Relaxed structures: Al0.5Ga0.5N/Al0.625Ga0.375N on AlN(0001)

Each layer is strained to the substrate's lattice, and an alloy is one quasirandom cell.

A superlattice of the two layers (Al26Ga22N48), relaxed in r2SCAN:
96
Lattice="6.204 0 0 -3.102 5.3728 0 0 0 30.594" pbc="T T T"
N 0.034 1.804 0.61
N 3.067 1.806 0.598
N 1.553 4.441 0.674
N -1.553 4.479 0.695
Al 1.555 0.901 1.256
Ga 4.648 0.903 1.267
Al -0.001 3.573 1.253
Al 3.103 3.569 1.26
N 1.589 0.916 3.147
N 3.102 3.535 3.147
N 0.002 3.577 3.134
N 4.618 0.914 3.212
Ga 0.009 1.789 3.819
Al 3.095 1.794 3.822
Ga -1.553 4.475 3.807
Ga 1.556 4.465 3.824
N 3.097 1.829 5.717
N 0.005 1.789 5.755
N -1.585 4.459 5.76
N 1.585 4.454 5.78
Ga 1.559 0.894 6.415
Ga 4.645 0.9 6.405
Ga -0.005 3.583 6.416
Al 3.107 3.573 6.396
N 3.142 3.559 8.291
N 1.554 0.892 8.374
N 4.653 0.934 8.359
N -0.035 3.562 8.363
Al 0.005 1.789 8.962
Al 3.099 1.798 8.951
Al -1.558 4.473 8.964
Ga 1.562 4.469 8.961
N 0.034 1.808 10.847
N 3.068 1.816 10.834
N 1.557 4.438 10.905
N -1.556 4.476 10.865
Al 1.555 0.897 11.467
Ga 4.65 0.906 11.488
Al -0.007 3.578 11.474
Al 3.11 3.574 11.491
N 1.587 0.918 13.359
N 4.619 0.92 13.427
N 3.106 3.537 13.382
N -0.003 3.577 13.357
Al 3.094 1.789 14.043
Ga -1.551 4.484 14.032
Ga 1.552 4.473 14.037
Ga 0.009 1.788 14.05
N 3.098 1.75 15.944
N 0.003 1.751 16.004
N -1.552 4.522 15.98
N 1.551 4.518 15.983
Al 1.557 0.904 16.613
Al 4.646 0.904 16.604
Ga -0.001 3.582 16.615
Ga 3.102 3.574 16.605
N 1.554 0.936 18.514
N 4.649 0.937 18.509
N 3.102 3.546 18.544
N -0.001 3.549 18.55
Al -0.001 1.787 19.147
Al 3.102 1.788 19.154
Ga -1.552 4.485 19.181
Ga 1.551 4.486 19.178
N -0.001 1.83 21.036
N 3.102 1.831 21.041
N -1.552 4.442 21.132
N 1.551 4.442 21.13
Ga 1.55 0.908 21.72
Ga 4.653 0.907 21.72
Al 0 3.575 21.722
Al 3.101 3.576 21.724
N 0 3.575 23.62
N 3.101 3.575 23.621
N 1.55 0.902 23.665
N 4.653 0.902 23.665
Al -1.551 4.475 24.223
Al 1.55 4.475 24.226
Al -0.001 1.793 24.251
Al 3.102 1.793 24.251
N -0.001 1.752 26.135
N 3.102 1.752 26.135
N -1.551 4.518 26.108
N 1.55 4.519 26.111
Al 1.55 0.899 26.76
Al 4.653 0.9 26.764
Ga -0.002 3.582 26.765
Ga 3.103 3.582 26.762
N 1.55 0.933 28.658
N 4.653 0.935 28.666
N -0.003 3.545 28.703
N 3.104 3.546 28.698
Al 0.003 1.782 29.307
Al 3.099 1.783 29.301
Ga -1.552 4.488 29.336
Ga 1.552 4.485 29.325
